Relaxed structures: R-3m KTbS2(0001) on Fd-3m Ge(100)

6 cells of KTbS2(0001) on 5 of Ge(100), with [11-20] along [011]; the film is strained by −0.9% and −4.7% in the plane and +2.0% along its normal. The learned potential PET-MAD placed the film on the substrate, for up to three pairs of terminations. DFT then relaxed up to 6 Å on each side of the interface, with the rest of the substrate held and the rest of the film rigid, and the same atoms of each slab alone.

The interface (80 Ge, 10 H, 18 K, 36 S and 18 Tb atoms), relaxed in r2SCAN+rVV10:
162
Lattice="4.0008 0 0 0 20.004 0 0 0 60.48" pbc="T T F"
H 1.194 2.016 6.864
H 2.812 2.007 6.869
H 1.194 6.016 6.864
H 2.812 6.008 6.869
H 1.194 10.017 6.864
H 2.812 10.009 6.869
H 1.194 14.018 6.864
H 2.812 14.01 6.869
H 1.194 18.019 6.864
H 2.812 18.011 6.869
Ge 0.005 2.009 7.808
Ge 0.005 6.01 7.808
Ge 0.005 10.011 7.808
Ge 0.005 14.011 7.808
Ge 0.005 18.012 7.808
Ge 0.003 0.008 9.186
Ge 0.003 4.009 9.186
Ge 0.003 8.01 9.186
Ge 0.003 12.011 9.186
Ge 0.003 16.012 9.186
Ge 2.004 0.005 10.595
Ge 2.004 4.005 10.595
Ge 2.004 8.006 10.595
Ge 2.004 12.007 10.595
Ge 2.004 16.008 10.595
Ge 2.001 2.005 12.016
Ge 2.001 6.005 12.016
Ge 2.001 10.006 12.016
Ge 2.001 14.007 12.016
Ge 2.001 18.008 12.016
Ge 0 2 13.432
Ge 0 6.001 13.432
Ge 0 10.002 13.432
Ge 0 14.003 13.432
Ge 0 18.004 13.432
Ge 0 0 14.847
Ge 0 4.001 14.847
Ge 0 8.002 14.847
Ge 0 12.002 14.847
Ge 0 16.003 14.847
Ge 2 0 16.261
Ge 2 4.001 16.261
Ge 2 8.002 16.261
Ge 2 12.002 16.261
Ge 2 16.003 16.261
Ge 2 2 17.676
Ge 2 6.001 17.676
Ge 2 10.002 17.676
Ge 2 14.003 17.676
Ge 2 18.004 17.676
Ge 0 2 19.09
Ge 0 6.001 19.09
Ge 0 10.002 19.09
Ge 0 14.003 19.09
Ge 0 18.004 19.09
Ge 0 0 20.505
Ge 0 4.001 20.505
Ge 0 8.002 20.505
Ge 0 12.002 20.505
Ge 0 16.003 20.505
Ge 2 0 21.919
Ge 2 4.001 21.919
Ge 2 8.002 21.919
Ge 2 12.002 21.919
Ge 2 16.003 21.919
Ge 2 2 23.334
Ge 2 6.001 23.334
Ge 2 10.002 23.334
Ge 2 14.003 23.334
Ge 2 18.004 23.334
Ge 3.999 2.002 24.746
Ge 3.998 10.002 24.745
Ge 0 6 24.767
Ge 0.004 14.008 24.77
Ge 0.004 17.995 24.768
Ge 0.02 0.013 26.174
Ge 3.997 3.984 26.179
Ge 3.995 8.019 26.175
Ge 0.018 11.986 26.179
Ge 0.01 16.004 26.214
Ge 2.006 4.038 27.626
Ge 2.004 7.966 27.623
Ge 2.037 12.055 27.635
Ge 2.039 19.971 27.633
Ge 2.019 15.991 27.653
Ge 1.292 2.004 28.825
Ge 1.279 10.008 28.802
Ge 1.633 17.986 29.039
Ge 1.827 6.003 29.084
Ge 1.734 14.02 29.096
K 3.868 12.627 31.772
K 3.855 19.319 31.78
K 3.866 5.935 31.874
S 1.881 11.547 33.838
S 1.878 18.224 33.837
S 3.884 1.548 33.873
S 1.879 4.868 33.897
S 3.885 8.204 33.889
S 3.885 14.873 33.862
Tb 3.882 17.117 35.34
Tb 1.883 0.469 35.368
Tb 3.882 3.776 35.389
Tb 1.884 7.142 35.393
Tb 3.884 10.453 35.352
Tb 1.885 13.809 35.361
S 1.885 9.393 36.936
S 3.886 12.702 36.927
S 1.883 16.053 36.922
S 3.885 19.36 36.925
S 1.883 2.698 36.952
S 3.885 6.03 36.953
K 3.886 1.634 39.098
K 1.886 4.968 39.098
K 3.886 8.302 39.098
K 1.886 11.636 39.098
K 3.886 14.97 39.098
K 1.886 18.304 39.098
S 1.885 0.51 41.277
S 3.885 3.844 41.277
S 1.885 7.178 41.277
S 3.885 10.512 41.277
S 1.885 13.846 41.277
S 3.885 17.18 41.277
Tb 1.886 2.746 42.811
Tb 3.886 6.08 42.811
Tb 1.886 9.414 42.811
Tb 3.886 12.748 42.811
Tb 1.886 16.082 42.811
Tb 3.886 19.416 42.811
S 3.886 1.647 44.346
S 1.886 4.981 44.346
S 3.886 8.315 44.346
S 1.886 11.649 44.346
S 3.886 14.983 44.346
S 1.886 18.317 44.346
K 1.886 0.523 46.522
K 3.886 3.857 46.522
K 1.886 7.191 46.522
K 3.886 10.525 46.522
K 1.886 13.859 46.522
K 3.886 17.193 46.522
S 1.884 2.759 48.671
S 3.884 6.114 48.676
S 1.884 9.427 48.671
S 3.884 12.782 48.676
S 1.884 16.095 48.671
S 3.884 19.45 48.676
Tb 3.884 1.692 50.21
Tb 1.883 4.995 50.197
Tb 3.884 8.36 50.21
Tb 1.883 11.662 50.197
Tb 3.884 15.028 50.21
Tb 1.883 18.331 50.197
S 1.884 0.599 51.736
S 3.887 3.915 51.715
S 1.884 7.267 51.736
S 3.887 10.584 51.715
S 1.884 13.935 51.736
S 3.887 17.252 51.715
K 3.887 6.162 53.609
K 3.887 12.83 53.609
K 3.887 19.498 53.609

The strained slab of R-3m KTbS2(0001) alone (18 K, 36 S and 18 Tb atoms), relaxed in r2SCAN+rVV10:
72
Lattice="4.0008 0 0 0 20.004 0 0 0 35.84" pbc="T T F"
K 3.911 5.969 7.132
K 3.911 12.635 7.132
K 3.911 19.308 7.13
S 3.911 1.562 8.977
S 1.91 4.871 8.968
S 3.911 8.229 8.977
S 1.91 11.538 8.969
S 3.911 14.896 8.977
S 1.911 18.207 8.966
Tb 1.911 0.48 10.51
Tb 3.911 3.778 10.512
Tb 1.91 7.148 10.511
Tb 3.911 10.446 10.513
Tb 1.911 13.816 10.512
Tb 3.911 17.114 10.51
S 1.911 2.717 12.05
S 3.911 6.036 12.043
S 3.911 12.704 12.044
S 1.911 16.054 12.049
S 3.911 19.372 12.042
S 1.911 9.385 12.05
K 3.912 1.629 14.211
K 1.911 4.963 14.211
K 3.912 8.297 14.211
K 1.911 11.631 14.211
K 3.912 14.965 14.211
K 1.911 18.299 14.211
S 1.911 0.504 16.39
S 3.911 3.838 16.39
S 1.911 7.172 16.39
S 3.911 10.506 16.39
S 1.911 13.84 16.39
S 3.911 17.174 16.39
Tb 1.912 2.74 17.924
Tb 3.912 6.074 17.924
Tb 1.912 9.408 17.924
Tb 3.912 12.742 17.924
Tb 1.912 16.076 17.924
Tb 3.912 19.41 17.924
S 3.912 1.641 19.458
S 1.912 4.975 19.458
S 3.912 8.309 19.458
S 1.912 11.643 19.458
S 3.912 14.977 19.458
S 1.912 18.311 19.458
K 1.911 0.517 21.634
K 3.912 3.851 21.634
K 1.911 7.185 21.634
K 3.912 10.519 21.634
K 1.911 13.853 21.634
K 3.912 17.187 21.634
S 1.909 2.753 23.784
S 3.91 6.108 23.789
S 1.909 9.421 23.784
S 3.91 12.776 23.789
S 1.909 16.089 23.784
S 3.91 19.444 23.789
Tb 3.91 1.686 25.323
Tb 1.909 4.989 25.31
Tb 3.91 8.354 25.323
Tb 1.909 11.657 25.31
Tb 3.91 15.022 25.323
Tb 1.909 18.325 25.31
S 1.91 0.593 26.849
S 3.913 3.91 26.828
S 1.91 7.261 26.849
S 3.913 10.578 26.828
S 1.91 13.929 26.849
S 3.913 17.246 26.828
K 3.913 6.157 28.722
K 3.913 12.825 28.722
K 3.913 19.493 28.722
